Relaxed structures from a DFT study of interstitial C at the 90° Shockley partial in Si (Fd-3m)

They can include metastable forms and reference structures, such as a clean host or a free molecule. Learned potentials proposed many of the starting structures, and made any amorphous part.

The defect in the dipole's cell (CSi576), relaxed in r2SCAN:
577
Lattice="18.8602 -18.9094 0.0129 21.0645 18.9094 -0.0214 0 0 15.3992" pbc="T T T"
Si 19.639 -16.153 0.032
Si 21.827 -15.358 0.026
Si 15.08 -12.979 0.025
Si 21.732 -13.004 0.015
Si 17.3 -12.196 0.022
Si 23.916 -12.184 0.008
Si 10.553 -9.853 0.022
Si 17.264 -9.831 0.013
Si 19.487 -9.055 0.007
Si 19.511 -6.695 0.002
Si 8.256 -5.883 0.015
Si 15.071 -5.889 0.003
Si 34.748 -3.568 0.042
Si 8.18 -3.511 0.004
Si 15.167 -3.524 -0.001
Si 30.483 -3.025 -0.005
Si 3.67 -2.762 0.03
Si 17.743 -0.403 0.004
Si 20.27 2.749 -0.003
Si 7.343 2.786 0.003
Si 34.02 2.755 0.041
Si 13.75 2.893 0.01
Si 22.524 3.538 -0.003
Si 15.96 3.606 -0.001
Si 36.237 3.563 0.018
Si 29.394 5.782 0.04
Si 16.02 5.941 0.001
Si 22.627 5.898 -0.001
Si 18.229 6.715 -0.003
Si 24.874 6.669 0.006
Si 31.625 6.659 0.015
Si 24.897 9.038 0.005
Si 18.244 9.063 0.004
Si 13.843 9.827 0.014
Si 27.133 9.821 0.02
Si 20.453 9.852 -0.001
Si 13.809 12.162 0.04
Si 20.412 12.209 0.004
Si 27.102 12.198 0.008
Si 15.986 12.988 0.014
Si 22.624 12.993 0.003
Si 22.524 15.352 0.007
Si 18.061 16.155 0.019
Si 3.342 -0.402 0.094
Si 36.578 -0.398 0.064
Si 1.076 0.394 0.052
Si 7.629 0.424 0.077
Si 34.305 0.385 0.09
Si 29.402 3.359 0.095
Si 13.352 0.612 0.257
Si 11.139 0.614 1.253
C 29.366 -0.183 1.401
Si 11.717 -3.421 1.806
Si 27.642 -0.59 1.757
Si 23.323 0.383 1.847
Si 10.583 2.865 1.757
Si 18.424 -12.988 1.947
Si 25.025 -12.967 1.921
Si 20.629 -12.207 1.939
Si 20.587 -9.855 1.931
Si 13.922 -9.811 1.937
Si 27.184 -9.83 1.896
Si 22.792 -9.069 1.927
Si 29.404 -9.108 1.916
Si 16.156 -9.031 1.942
Si 29.386 -6.791 1.917
Si 16.177 -6.663 1.94
Si 22.805 -6.726 1.92
Si 9.434 -6.633 1.935
Si 25.013 -5.969 1.905
Si 18.421 -5.895 1.931
Si 11.686 -5.819 1.872
Si 25.074 -3.634 1.895
Si 18.52 -3.535 1.931
Si 27.27 -2.897 1.912
Si 14.056 -2.698 1.904
Si 20.77 -2.749 1.916
Si 21.051 -0.399 1.904
Si 37.697 0.414 1.945
Si 23.641 2.731 1.907
Si 4.077 2.756 1.941
Si 16.974 2.757 1.928
Si 19.202 3.548 1.924
Si 25.942 3.473 1.904
Si 6.229 3.601 1.907
Si 12.717 3.728 1.915
Si 19.302 5.905 1.922
Si 26.007 5.852 1.915
Si 32.794 5.919 1.943
Si 12.739 6.034 1.922
Si 14.952 6.741 1.925
Si 21.528 6.696 1.922
Si 8.344 6.758 1.857
Si 28.276 9.018 1.94
Si 14.95 9.07 1.933
Si 21.556 9.057 1.925
Si 23.782 9.841 1.927
Si 17.146 9.86 1.926
Si 17.1 12.206 1.93
Si 23.751 12.207 1.929
Si 19.295 12.998 1.928
Si 25.975 13.004 1.932
Si 19.189 15.351 1.93
Si 21.38 16.144 1.928
Si 21.068 18.503 1.941
Si 16.326 -16.134 1.963
Si 18.528 -15.344 1.958
Si 13.953 -12.183 1.953
Si 9.435 -9.036 1.95
Si 31.558 -5.962 1.976
Si 31.506 -3.617 2.021
Si 4.827 -3.538 1.957
Si 33.642 -2.755 1.966
Si 7.051 -2.708 1.961
Si 14.532 -0.372 2.003
Si 33.094 -0.433 1.99
Si 4.475 0.41 2.012
Si 16.75 0.403 1.952
Si 32.875 3.558 1.974
Si 28.271 6.612 1.96
Si 6.788 -0.343 2.112
Si 30.652 2.727 2.063
Si 30.714 0.398 2.477
Si 11.235 -0.342 3.462
Si 26.634 0.329 3.679
Si 9.472 3.677 3.693
Si 23.889 -9.858 3.849
Si 26.089 -9.078 3.83
Si 26.088 -6.751 3.834
Si 12.793 -6.619 3.83
Si 28.304 -6.046 3.84
Si 21.745 -5.906 3.845
Si 28.308 -3.739 3.83
Si 21.848 -3.549 3.837
Si 24.077 -2.771 3.819
Si 10.655 -2.647 3.755
Si 24.378 -0.422 3.764
Si 34.354 0.403 3.807
Si 20.284 2.749 3.843
Si 27.059 2.669 3.833
Si 13.691 2.782 3.82
Si 22.539 3.535 3.83
Si 15.908 3.555 3.848
Si 15.997 5.908 3.848
Si 22.639 5.9 3.839
Si 9.454 6.002 3.758
Si 18.211 6.694 3.845
Si 24.889 6.673 3.836
Si 11.647 6.767 3.843
Si 18.234 9.046 3.844
Si 11.638 9.086 3.847
Si 24.915 9.051 3.844
Si 20.444 9.841 3.849
Si 19.65 -16.145 3.883
Si 21.836 -15.345 3.878
Si 15.091 -12.978 3.877
Si 21.737 -12.995 3.865
Si 17.309 -12.195 3.874
Si 23.929 -12.2 3.856
Si 10.554 -9.85 3.877
Si 17.273 -9.832 3.864
Si 19.495 -9.053 3.858
Si 12.784 -9.014 3.855
Si 19.522 -6.694 3.852
Si 15.056 -5.861 3.863
Si 8.319 -5.802 3.869
Si 34.769 -3.568 3.87
Si 15.127 -3.486 3.866
Si 8.305 -3.388 3.859
Si 3.646 -2.769 3.872
Si 17.421 -2.739 3.857
Si 3.326 -0.408 3.881
Si 17.727 -0.391 3.912
Si 36.618 -0.393 3.851
Si 1.093 0.404 3.865
Si 13.434 0.425 3.896
Si 19.998 0.398 3.858
Si 34.045 2.765 3.883
Si 7.298 2.888 3.858
Si 36.257 3.568 3.873
Si 29.388 5.804 3.909
Si 31.627 6.663 3.872
Si 13.847 9.84 3.853
Si 27.155 9.853 3.855
Si 13.818 12.172 3.87
Si 20.404 12.198 3.85
Si 27.145 12.247 3.85
Si 15.997 12.991 3.853
Si 22.613 12.984 3.851
Si 22.508 15.341 3.851
Si 18.08 16.157 3.852
Si 30.433 -2.846 3.985
Si 29.403 3.396 3.959
Si 7.702 0.598 4.128
Si 30.023 -0.59 4.592
Si 9.906 0.604 5.126
Si 27.753 -0.594 5.486
Si 10.45 2.846 5.625
Si 27.195 -9.836 5.749
Si 11.706 -3.428 5.741
Si 27.317 -2.878 5.741
Si 23.348 0.389 5.712
Si 25.92 3.502 5.741
Si 12.664 3.58 5.747
Si 8.36 6.741 5.708
Si 16.328 -16.14 5.821
Si 18.53 -15.347 5.814
Si 18.427 -12.988 5.802
Si 25.026 -12.95 5.794
Si 13.953 -12.19 5.799
Si 20.634 -12.202 5.793
Si 13.921 -9.817 5.779
Si 20.595 -9.846 5.785
Si 22.802 -9.056 5.774
Si 29.4 -9.071 5.781
Si 9.43 -9.036 5.799
Si 16.156 -9.038 5.786
Si 16.181 -6.672 5.778
Si 22.822 -6.709 5.77
Si 29.396 -6.749 5.784
Si 9.43 -6.638 5.793
Si 31.596 -5.99 5.82
Si 18.425 -5.9 5.775
Si 25.034 -5.937 5.758
Si 11.678 -5.824 5.767
Si 4.811 -3.555 5.787
Si 25.103 -3.598 5.752
Si 18.532 -3.542 5.769
Si 33.697 -2.776 5.801
Si 7.02 -2.71 5.775
Si 14.015 -2.691 5.814
Si 20.782 -2.749 5.761
Si 21.093 -0.401 5.758
Si 33.468 -0.404 5.798
Si 4.313 0.404 5.833
Si 16.595 0.409 5.835
Si 37.728 0.41 5.768
Si 23.634 2.741 5.753
Si 4.081 2.769 5.79
Si 16.964 2.75 5.773
Si 19.199 3.541 5.764
Si 32.88 3.532 5.822
Si 6.239 3.624 5.802
Si 12.708 5.924 5.752
Si 19.302 5.901 5.767
Si 25.993 5.874 5.764
Si 32.797 5.902 5.795
Si 14.917 6.703 5.768
Si 21.531 6.686 5.764
Si 28.247 6.654 5.799
Si 14.932 9.047 5.775
Si 21.556 9.048 5.769
Si 28.264 9.044 5.786
Si 17.138 9.831 5.767
Si 23.783 9.828 5.771
Si 17.104 12.177 5.763
Si 23.746 12.194 5.772
Si 19.296 12.991 5.774
Si 25.967 12.99 5.773
Si 19.198 15.348 5.774
Si 21.391 16.145 5.779
Si 21.118 18.512 5.779
Si 31.567 -3.665 5.852
Si 6.522 -0.376 5.888
Si 14.271 -0.332 5.941
Si 30.667 2.678 5.909
Si 31.29 0.379 6.258
Si 9.807 -0.375 7.313
Si 26.781 0.333 7.497
Si 10.401 -2.681 7.599
Si 24.461 -0.412 7.604
Si 9.467 3.669 7.584
Si 9.445 5.991 7.634
Si 19.654 -16.148 7.738
Si 21.839 -15.348 7.73
Si 15.081 -12.986 7.729
Si 21.745 -12.991 7.718
Si 17.302 -12.195 7.726
Si 23.929 -12.164 7.71
Si 10.551 -9.854 7.726
Si 17.266 -9.831 7.715
Si 23.902 -9.822 7.701
Si 12.786 -9.043 7.704
Si 19.491 -9.048 7.709
Si 26.109 -9.043 7.673
Si 12.813 -6.659 7.678
Si 19.519 -6.688 7.704
Si 26.127 -6.703 7.682
Si 8.252 -5.88 7.716
Si 15.069 -5.89 7.703
Si 21.747 -5.901 7.694
Si 28.339 -5.936 7.702
Si 28.386 -3.589 7.704
Si 34.8 -3.628 7.696
Si 8.176 -3.509 7.704
Si 15.167 -3.524 7.698
Si 21.852 -3.541 7.689
Si 3.671 -2.763 7.729
Si 17.441 -2.751 7.693
Si 24.088 -2.754 7.672
Si 17.755 -0.403 7.697
Si 36.739 -0.405 7.716
Si 20.003 0.398 7.669
Si 34.535 0.377 7.699
Si 20.277 2.749 7.69
Si 27.039 2.691 7.655
Si 34.033 2.715 7.748
Si 7.341 2.785 7.703
Si 13.751 2.891 7.707
Si 29.344 3.439 7.744
Si 22.533 3.535 7.682
Si 15.961 3.606 7.693
Si 36.24 3.56 7.73
Si 29.37 5.835 7.722
Si 16.021 5.941 7.69
Si 22.629 5.896 7.692
Si 11.65 6.732 7.671
Si 18.231 6.716 7.692
Si 24.876 6.662 7.695
Si 31.615 6.655 7.713
Si 24.896 9.034 7.701
Si 11.645 9.053 7.675
Si 18.246 9.064 7.695
Si 13.849 9.822 7.706
Si 20.456 9.849 7.696
Si 27.129 9.825 7.712
Si 13.824 12.155 7.73
Si 20.415 12.205 7.699
Si 27.097 12.201 7.705
Si 16.015 12.946 7.691
Si 22.626 12.99 7.7
Si 22.526 15.349 7.704
Si 18.099 16.137 7.705
Si 30.599 -2.853 7.825
Si 3.352 -0.402 7.799
Si 1.094 0.398 7.762
Si 7.621 0.423 7.779
Si 13.349 0.611 7.954
Si 31.162 -0.625 8.397
Si 11.137 0.613 8.95
Si 33.342 -0.607 9.445
Si 11.716 -3.421 9.505
Si 27.585 -0.438 9.547
Si 23.334 0.387 9.538
Si 10.584 2.862 9.455
Si 18.429 -12.986 9.647
Si 25.027 -12.967 9.62
Si 13.901 -12.248 9.649
Si 20.635 -12.198 9.639
Si 13.894 -9.856 9.636
Si 20.598 -9.842 9.63
Si 27.186 -9.831 9.593
Si 16.134 -9.058 9.641
Si 29.404 -9.11 9.609
Si 9.43 -9.034 9.649
Si 22.806 -9.046 9.626
Si 29.397 -6.792 9.608
Si 16.165 -6.682 9.638
Si 22.829 -6.696 9.618
Si 9.431 -6.631 9.635
Si 18.411 -5.905 9.629
Si 25.044 -5.917 9.605
Si 11.683 -5.818 9.571
Si 25.129 -3.565 9.601
Si 18.515 -3.54 9.627
Si 33.745 -2.902 9.646
Si 20.766 -2.75 9.61
Si 27.345 -2.797 9.625
Si 14.054 -2.697 9.602
Si 21.056 -0.399 9.596
Si 16.752 0.406 9.641
Si 23.631 2.737 9.605
Si 4.079 2.756 9.644
Si 16.978 2.76 9.623
Si 25.925 3.481 9.606
Si 6.23 3.6 9.608
Si 19.207 3.551 9.62
Si 12.719 3.724 9.612
Si 32.725 5.807 9.635
Si 19.303 5.908 9.621
Si 25.996 5.86 9.618
Si 12.742 6.029 9.617
Si 14.957 6.729 9.618
Si 21.531 6.693 9.62
Si 8.345 6.757 9.554
Si 28.266 9.033 9.639
Si 14.96 9.053 9.621
Si 21.555 9.055 9.625
Si 17.153 9.849 9.625
Si 23.783 9.836 9.627
Si 17.113 12.193 9.629
Si 23.748 12.204 9.631
Si 19.305 12.988 9.628
Si 25.973 13.001 9.634
Si 19.202 15.339 9.631
Si 21.388 16.141 9.631
Si 16.334 -16.142 9.666
Si 18.533 -15.343 9.661
Si 31.59 -6.032 9.694
Si 31.575 -3.71 9.743
Si 4.822 -3.541 9.66
Si 7.047 -2.709 9.663
Si 14.533 -0.371 9.697
Si 4.467 0.407 9.725
Si 37.72 0.407 9.663
Si 30.386 2.651 9.728
Si 32.74 3.39 9.653
Si 28.253 6.637 9.656
Si 21.085 18.501 9.656
Si 6.782 -0.344 9.818
Si 29.766 0.348 9.962
Si 11.237 -0.342 11.16
Si 9.473 3.672 11.391
Si 23.886 -9.862 11.546
Si 26.085 -9.085 11.524
Si 26.082 -6.759 11.528
Si 19.514 -6.702 11.547
Si 12.79 -6.625 11.526
Si 28.297 -6.065 11.525
Si 21.737 -5.91 11.54
Si 28.311 -3.759 11.524
Si 21.834 -3.554 11.531
Si 24.058 -2.767 11.519
Si 10.655 -2.646 11.454
Si 24.297 -0.413 11.507
Si 36.564 -0.413 11.529
Si 34.263 0.341 11.458
Si 19.988 0.4 11.547
Si 26.523 0.354 11.467
Si 13.694 2.782 11.519
Si 20.282 2.751 11.544
Si 22.539 3.536 11.537
Si 15.911 3.555 11.546
Si 15.999 5.907 11.549
Si 22.637 5.901 11.543
Si 9.453 5.995 11.454
Si 18.212 6.696 11.548
Si 24.888 6.671 11.547
Si 11.647 6.756 11.538
Si 11.641 9.072 11.537
Si 24.913 9.05 11.549
Si 19.648 -16.15 11.586
Si 21.834 -15.349 11.578
Si 15.069 -13.005 11.569
Si 21.735 -12.999 11.564
Si 17.292 -12.211 11.568
Si 23.927 -12.204 11.554
Si 10.548 -9.862 11.569
Si 17.262 -9.847 11.56
Si 19.486 -9.062 11.554
Si 12.777 -9.024 11.551
Si 15.052 -5.865 11.56
Si 8.317 -5.802 11.569
Si 34.805 -3.614 11.599
Si 15.124 -3.489 11.562
Si 8.304 -3.388 11.559
Si 3.642 -2.771 11.578
Si 17.416 -2.739 11.553
Si 3.313 -0.412 11.598
Si 17.719 -0.389 11.604
Si 1.071 0.397 11.594
Si 13.437 0.426 11.592
Si 26.993 2.688 11.573
Si 33.992 2.711 11.556
Si 7.299 2.884 11.557
Si 36.216 3.538 11.555
Si 29.358 5.835 11.61
Si 31.611 6.645 11.563
Si 18.232 9.05 11.554
Si 13.862 9.787 11.553
Si 20.444 9.84 11.553
Si 27.153 9.85 11.564
Si 13.847 12.101 11.57
Si 20.402 12.197 11.559
Si 27.143 12.245 11.555
Si 16.013 12.953 11.566
Si 22.611 12.982 11.556
Si 22.503 15.34 11.559
Si 18.096 16.146 11.556
Si 30.447 -2.9 11.657
Si 29.318 3.443 11.662
Si 7.704 0.595 11.829
Si 29.884 -0.644 12.121
Si 9.91 0.603 12.825
Si 27.693 -0.662 13.23
Si 10.451 2.847 13.325
Si 27.188 -9.852 13.442
Si 25.055 -3.63 13.445
Si 11.707 -3.43 13.438
Si 27.266 -2.947 13.429
Si 23.273 0.399 13.436
Si 12.665 3.58 13.447
Si 8.357 6.728 13.403
Si 16.299 -16.15 13.508
Si 18.509 -15.36 13.505
Si 18.413 -13 13.496
Si 25.022 -12.958 13.491
Si 13.947 -12.195 13.492
Si 20.622 -12.215 13.489
Si 20.582 -9.86 13.481
Si 13.917 -9.821 13.475
Si 22.789 -9.074 13.469
Si 29.396 -9.099 13.47
Si 9.431 -9.042 13.496
Si 16.152 -9.043 13.482
Si 29.385 -6.785 13.467
Si 16.177 -6.676 13.474
Si 22.801 -6.728 13.465
Si 9.431 -6.642 13.49
Si 31.598 -6.065 13.492
Si 25.009 -5.966 13.451
Si 18.42 -5.905 13.472
Si 11.679 -5.826 13.464
Si 31.569 -3.758 13.494
Si 4.811 -3.557 13.49
Si 18.522 -3.546 13.466
Si 20.769 -2.754 13.459
Si 33.67 -2.803 13.499
Si 7.021 -2.712 13.477
Si 14.016 -2.691 13.512
Si 21.044 -0.403 13.464
Si 33.404 -0.441 13.49
Si 4.316 0.402 13.536
Si 16.594 0.41 13.534
Si 37.614 0.39 13.495
Si 23.618 2.744 13.474
Si 4.08 2.765 13.49
Si 16.962 2.752 13.475
Si 19.198 3.541 13.467
Si 25.907 3.504 13.496
Si 32.864 3.532 13.502
Si 6.237 3.619 13.501
Si 12.708 5.924 13.453
Si 19.3 5.901 13.471
Si 25.99 5.875 13.484
Si 32.79 5.901 13.485
Si 28.249 6.642 13.529
Si 14.92 6.695 13.476
Si 21.53 6.686 13.469
Si 14.935 9.035 13.49
Si 21.555 9.048 13.474
Si 28.266 9.035 13.498
Si 17.136 9.835 13.483
Si 23.782 9.829 13.475
Si 17.098 12.184 13.496
Si 23.746 12.195 13.476
Si 19.289 12.997 13.485
Si 25.967 12.988 13.478
Si 19.188 15.356 13.494
Si 21.381 16.146 13.489
Si 21.047 18.506 13.496
Si 6.525 -0.378 13.59
Si 14.27 -0.331 13.639
Si 30.632 2.716 13.557
Si 31.235 0.422 13.66
Si 9.813 -0.375 15.011
Si 26.692 0.284 15.225
Si 10.404 -2.682 15.298
Si 24.392 -0.432 15.299
Si 9.468 3.67 15.284
Si 9.444 5.992 15.334
Si 23.879 -9.849 15.399
Si 26.085 -9.087 15.368
Si 12.791 -9.04 15.402
Si 26.079 -6.761 15.375
Si 12.814 -6.657 15.375
Si 28.291 -6.044 15.389
Si 21.736 -5.914 15.394
Si 28.278 -3.732 15.384
Si 21.831 -3.556 15.387
Si 17.441 -2.752 15.395
Si 24.058 -2.777 15.372
Si 30.229 -0.742 15.383
Si 19.983 0.399 15.382
Si 27.067 2.639 15.38
Si 11.649 6.734 15.373
Si 11.641 9.055 15.377
